Relaxed structures: F-43m GaSb(110) on Pnnm RuSb2(010)

3 cells of GaSb(110) on 4 of RuSb2(010), with [001] along [100]; the film is strained by −1.2% and −2.5% in the plane and +1.3% along its normal. The learned potential PET-MAD placed the film on the substrate, for up to three pairs of terminations. DFT then relaxed up to 6 Å on each side of the interface, with the rest of the substrate held and the rest of the film rigid, and the same atoms of each slab alone.

The interface (33 Ga, 28 Ru and 89 Sb atoms), relaxed in r2SCAN+rVV10:
150
Lattice="0 5.9599 0 -12.8049 0 0 0 0 60.48" pbc="T T F"
Sb -11.205 4.1 7.242
Sb -8.004 4.1 7.242
Sb -4.803 4.1 7.242
Sb -1.602 4.1 7.242
Ru -9.602 5.875 8.38
Ru -6.401 5.875 8.38
Ru -3.2 5.875 8.38
Ru 0.001 5.875 8.38
Sb -11.202 1.877 9.157
Sb -8 1.877 9.157
Sb -4.799 1.877 9.157
Sb -1.598 1.877 9.157
Sb -9.605 4.862 10.685
Sb -6.404 4.862 10.685
Sb -3.203 4.862 10.685
Sb -0.002 4.862 10.685
Ru -11.207 2.97 11.599
Ru -8.006 2.97 11.599
Ru -4.805 2.97 11.599
Ru -1.604 2.97 11.599
Sb -9.604 1.085 12.551
Sb -6.403 1.085 12.551
Sb -3.201 1.085 12.551
Sb 0 1.085 12.551
Sb -11.204 4.065 14.003
Sb -8.003 4.065 14.003
Sb -4.802 4.065 14.003
Sb -1.601 4.065 14.003
Ru -9.604 0 14.951
Ru -6.403 0 14.951
Ru -3.201 0 14.951
Ru 0 0 14.951
Sb -11.204 1.895 15.899
Sb -8.003 1.895 15.899
Sb -4.802 1.895 15.899
Sb -1.601 1.895 15.899
Sb -9.604 4.875 17.352
Sb -6.403 4.875 17.352
Sb -3.201 4.875 17.352
Sb 0 4.875 17.352
Ru -11.204 2.98 18.299
Ru -8.003 2.98 18.299
Ru -4.802 2.98 18.299
Ru -1.601 2.98 18.299
Sb -9.604 1.085 19.247
Sb -6.403 1.085 19.247
Sb -3.201 1.085 19.247
Sb 0 1.085 19.247
Sb -11.204 4.065 20.7
Sb -8.003 4.065 20.7
Sb -4.802 4.065 20.7
Sb -1.601 4.065 20.7
Ru -9.604 0 21.648
Ru -6.403 0 21.648
Ru -3.201 0 21.648
Ru 0 0 21.648
Sb -11.204 1.895 22.596
Sb -8.003 1.895 22.596
Sb -4.802 1.895 22.596
Sb -1.601 1.895 22.596
Sb -9.604 4.875 24.048
Sb -6.403 4.875 24.048
Sb -3.201 4.875 24.048
Sb 0 4.875 24.048
Ru -11.194 2.995 25.01
Ru -8.008 2.996 25.012
Ru -4.815 2.982 24.983
Ru -1.586 2.979 24.981
Sb -12.797 1.091 25.941
Sb -6.407 1.093 25.946
Sb -3.199 1.099 25.894
Sb -9.601 1.096 25.972
Sb -11.218 4.131 27.413
Sb -7.983 4.136 27.418
Sb -4.791 4.071 27.355
Sb -1.606 4.054 27.358
Ru -3.191 0.03 28.183
Ru -0.11 0.045 28.325
Ru -6.287 0.059 28.343
Ru -9.603 0.078 28.422
Sb -11.294 1.918 29.215
Sb -7.919 1.923 29.224
Sb -4.697 1.924 29.248
Sb -1.677 1.91 29.273
Sb -5.581 5.068 30.874
Sb -0.907 5.053 30.853
Sb -9.634 5.066 30.962
Ga -3.262 3.709 31.136
Ga -11.658 3.453 31.343
Ga -7.614 3.455 31.359
Ga -5.377 0.513 33.135
Ga -1.096 0.506 33.118
Ga -9.636 0.445 33.239
Sb -3.235 2.061 33.222
Sb -11.753 1.964 33.432
Sb -7.524 1.967 33.446
Sb -5.331 5.029 35.398
Sb -1.129 5.032 35.393
Ga -11.8 3.52 35.521
Ga -7.471 3.527 35.528
Ga -3.228 3.464 35.458
Sb -9.637 4.979 35.459
Ga -9.628 0.491 37.646
Ga -5.36 0.491 37.646
Ga -1.092 0.491 37.646
Sb -11.763 2.005 37.646
Sb -7.494 2.005 37.646
Sb -3.226 2.005 37.646
Ga -11.762 3.471 39.835
Ga -7.494 3.471 39.835
Ga -3.226 3.471 39.835
Sb -9.628 4.985 39.835
Sb -5.36 4.985 39.835
Sb -1.092 4.985 39.835
Ga -9.628 0.491 42.024
Ga -5.36 0.491 42.024
Ga -1.092 0.491 42.024
Sb -11.763 2.005 42.024
Sb -7.494 2.005 42.024
Sb -3.226 2.005 42.024
Ga -11.762 3.471 44.213
Ga -7.494 3.471 44.213
Ga -3.226 3.471 44.213
Sb -9.628 4.985 44.213
Sb -5.36 4.985 44.213
Sb -1.092 4.985 44.213
Ga -9.628 0.491 46.402
Ga -5.36 0.491 46.402
Ga -1.092 0.491 46.402
Sb -11.763 2.005 46.402
Sb -7.494 2.005 46.402
Sb -3.226 2.005 46.402
Ga -11.761 3.488 48.569
Ga -7.492 3.488 48.569
Ga -3.224 3.488 48.569
Sb -9.626 5.01 48.614
Sb -5.358 5.01 48.614
Sb -1.09 5.01 48.614
Sb -11.761 1.996 50.734
Sb -7.493 1.996 50.734
Sb -3.224 1.996 50.734
Ga -9.625 0.46 50.882
Ga -5.357 0.46 50.882
Ga -1.089 0.46 50.882
Ga -11.773 3.937 52.47
Ga -7.505 3.937 52.47
Ga -3.237 3.937 52.47
Sb -9.637 5.215 53.263
Sb -5.369 5.215 53.263
Sb -1.101 5.215 53.263

The strained slab of F-43m GaSb(110) alone (33 Ga and 33 Sb atoms), relaxed in r2SCAN+rVV10:
66
Lattice="0 5.9599 0 -12.8049 0 0 0 0 35.84" pbc="T T F"
Sb -9.623 5.18 6.675
Sb -5.355 5.181 6.675
Sb -1.086 5.18 6.675
Ga -11.758 3.893 7.461
Ga -7.49 3.894 7.463
Ga -3.221 3.893 7.462
Ga -9.619 0.418 9.064
Ga -5.351 0.418 9.064
Ga -1.083 0.418 9.064
Sb -11.754 1.954 9.205
Sb -7.486 1.954 9.205
Sb -3.217 1.954 9.205
Sb -9.62 4.969 11.324
Sb -5.352 4.969 11.325
Sb -1.084 4.968 11.324
Ga -11.754 3.447 11.38
Ga -7.486 3.448 11.381
Ga -3.218 3.447 11.38
Ga -9.619 0.45 13.543
Ga -5.351 0.45 13.543
Ga -1.082 0.45 13.543
Sb -11.753 1.963 13.543
Sb -7.485 1.963 13.543
Sb -3.217 1.963 13.543
Ga -11.753 3.43 15.732
Ga -7.485 3.43 15.732
Ga -3.216 3.43 15.732
Sb -9.619 4.943 15.732
Sb -5.351 4.943 15.732
Sb -1.082 4.943 15.732
Ga -9.619 0.45 17.921
Ga -5.351 0.45 17.921
Ga -1.082 0.45 17.921
Sb -11.753 1.963 17.921
Sb -7.485 1.963 17.921
Sb -3.217 1.963 17.921
Ga -11.753 3.43 20.11
Ga -7.485 3.43 20.11
Ga -3.216 3.43 20.11
Sb -9.619 4.943 20.11
Sb -5.351 4.943 20.11
Sb -1.082 4.943 20.11
Ga -9.619 0.45 22.299
Ga -5.351 0.45 22.299
Ga -1.082 0.45 22.299
Sb -11.753 1.963 22.299
Sb -7.485 1.963 22.299
Sb -3.217 1.963 22.299
Ga -11.751 3.446 24.466
Ga -7.483 3.446 24.466
Ga -3.215 3.446 24.466
Sb -9.617 4.969 24.511
Sb -5.349 4.969 24.511
Sb -1.08 4.969 24.511
Sb -11.752 1.954 26.631
Sb -7.483 1.954 26.631
Sb -3.215 1.954 26.631
Ga -9.616 0.419 26.778
Ga -5.348 0.419 26.778
Ga -1.079 0.419 26.778
Ga -11.764 3.896 28.367
Ga -7.496 3.896 28.367
Ga -3.227 3.896 28.367
Sb -9.628 5.173 29.159
Sb -5.36 5.173 29.159
Sb -1.091 5.173 29.159
